Relaxed surfaces of TaO (Pm-3m)

Miller indices refer to the conventional cell with roughly a = 4.2 Å. A slab's termination, or an adsorbate's site, needn't be the most stable one. Unless it was free, the lattice is the bulk crystal's, which may come from another functional.

A (111) slab (30 O and 30 Ta atoms), relaxed in r2SCAN:
60
Lattice="5.9512 0 0 0 10.3078 0 0 0 27.0479" pbc="T T F"
O 1.223 0.855 7.536
O 2.961 5.15 7.648
O 5.828 8.778 7.563
Ta 1.396 9.506 8.59
Ta 0.016 1.737 8.682
Ta 4.461 4.252 8.715
Ta 4.445 9.386 8.69
Ta 1.451 4.322 8.757
Ta 2.906 6.827 8.764
O 2.911 0.032 9.872
O 1.44 7.778 9.904
O 1.389 2.604 9.977
O 4.467 2.602 10.008
O 4.357 7.769 9.975
O 5.898 4.99 10.069
Ta 1.481 5.984 11.042
Ta 4.351 5.964 11.028
Ta 5.908 8.648 11.047
Ta 1.404 0.837 11.061
Ta 4.426 0.853 11.074
Ta 2.932 3.491 11.064
O 5.904 1.699 12.343
O 1.446 4.297 12.33
O 4.397 4.304 12.341
O 2.927 6.88 12.309
O 1.434 9.456 12.325
O 4.413 9.454 12.318
Ta 2.938 0 13.524
Ta 1.445 2.578 13.524
Ta 4.409 2.568 13.517
Ta 5.906 5.154 13.524
Ta 1.445 7.73 13.524
Ta 4.409 7.74 13.531
O 1.434 0.852 14.723
O 4.413 0.854 14.73
O 2.927 3.428 14.739
O 1.446 6.011 14.718
O 4.397 6.004 14.707
O 5.904 8.608 14.705
Ta 5.908 1.66 16.001
Ta 1.481 4.324 16.005
Ta 4.351 4.343 16.02
Ta 2.932 6.817 15.984
Ta 1.404 9.471 15.987
Ta 4.426 9.455 15.974
O 5.898 5.318 16.979
O 4.467 7.706 17.04
O 1.44 2.529 17.144
O 4.357 2.539 17.072
O 1.389 7.704 17.071
O 2.911 10.275 17.176
Ta 2.906 3.481 18.284
Ta 1.451 5.986 18.291
Ta 4.461 6.055 18.333
Ta 4.445 0.922 18.358
Ta 0.016 8.571 18.366
Ta 1.396 0.802 18.458
O 2.961 5.158 19.4
O 5.828 1.529 19.485
O 1.223 9.453 19.511

A (310) slab (24 O and 24 Ta atoms), relaxed in r2SCAN with the first 20 atoms held:
48
Lattice="4.2082 0 0 0 13.3074 0 0 0 26.8766" pbc="T T F"
O 2.104 1.331 11.442
Ta 0 7.984 11.442
O 0 5.988 12.108
Ta 2.104 5.988 12.108
O 0 12.642 12.108
Ta 2.104 12.642 12.108
Ta 0 3.992 12.773
O 2.104 10.646 12.773
O 0 1.996 13.438
Ta 2.104 1.996 13.438
O 0 8.65 13.438
Ta 2.104 8.65 13.438
Ta 0 0 14.104
O 2.104 6.654 14.104
O 0 4.658 14.769
Ta 2.104 4.658 14.769
O 0 11.311 14.769
Ta 2.104 11.311 14.769
O 2.104 2.661 15.434
Ta 0 9.315 15.434
O 2.104 13.114 7.597
O 0 11.173 8.186
Ta 2.104 11.273 8.26
O 2.104 9.226 8.81
Ta 2.104 0.501 9.375
O 0 0.596 9.459
O 0 7.303 9.506
Ta 2.104 7.356 9.608
Ta 0 11.96 10.069
O 2.104 5.321 10.153
Ta 2.104 9.929 10.744
O 0 3.371 10.826
Ta 2.104 3.409 10.871
O 0 9.987 10.887
O 0 0.756 16.038
Ta 2.104 0.713 16.132
Ta 2.104 7.331 16.09
O 0 7.293 16.155
Ta 0 5.259 16.687
O 2.104 12.041 16.668
Ta 2.104 3.271 17.38
Ta 2.104 10.122 17.417
O 0 10.081 17.464
O 0 3.395 17.703
Ta 0 1.21 18.072
Ta 2.104 12.867 18.623
Ta 0 11.344 19.106
O 0 13.29 19.727

A (211) slab (36 O and 36 Ta atoms), relaxed in r2SCAN:
72
Lattice="7.2887 0 0 0 11.9025 0 0 0 25.2078" pbc="T T F"
O 0.175 0 7.208
Ta 4.64 5.951 7.691
O 3.639 4.4 8.27
O 3.639 7.502 8.27
Ta 7.286 1.479 8.421
O 3.657 1.616 8.448
O 3.657 10.287 8.448
Ta 7.286 10.423 8.421
Ta 7.194 4.523 8.469
Ta 7.194 7.38 8.469
Ta 2.464 2.941 9.136
O 6.023 2.978 9.103
O 6.023 8.925 9.103
Ta 2.464 8.962 9.136
Ta 4.839 1.47 9.983
O 1.249 4.502 10
Ta 4.883 4.515 10
O 1.249 7.4 10
Ta 4.883 7.387 10
Ta 4.839 10.432 9.983
O 1.182 1.53 10.064
O 1.182 10.373 10.064
Ta 7.241 0 10.82
Ta 7.258 5.951 10.849
O 3.622 0 10.869
O 3.654 5.951 10.961
Ta 2.439 1.522 11.71
Ta 2.423 4.43 11.731
Ta 2.423 7.473 11.731
Ta 2.439 10.381 11.71
O 6.099 1.47 11.761
O 6.066 4.452 11.77
O 6.066 7.45 11.77
O 6.099 10.432 11.761
Ta 4.859 2.924 12.604
O 1.215 2.964 12.604
O 1.215 8.938 12.604
Ta 4.859 8.979 12.604
O 3.619 1.47 13.446
O 3.653 4.452 13.438
O 3.653 7.45 13.438
O 3.619 10.432 13.446
Ta 7.28 1.522 13.498
Ta 0.007 4.43 13.477
Ta 0.007 7.473 13.477
Ta 7.28 10.381 13.498
O 6.064 5.951 14.247
O 6.097 0 14.339
Ta 2.477 0 14.388
Ta 2.46 5.951 14.358
O 1.248 1.53 15.144
O 1.248 10.373 15.144
Ta 4.879 1.47 15.225
O 1.181 4.502 15.207
Ta 4.836 4.515 15.208
O 1.181 7.4 15.207
Ta 4.836 7.387 15.208
Ta 4.879 10.432 15.225
Ta 7.254 2.941 16.072
O 3.695 2.978 16.105
O 3.695 8.925 16.105
Ta 7.254 8.962 16.072
Ta 2.525 4.523 16.739
Ta 2.525 7.38 16.739
Ta 2.432 1.479 16.787
O 6.062 1.616 16.76
O 6.062 10.287 16.76
Ta 2.432 10.423 16.787
O 6.08 4.4 16.938
O 6.08 7.502 16.938
Ta 5.078 5.951 17.516
O 2.255 0 18
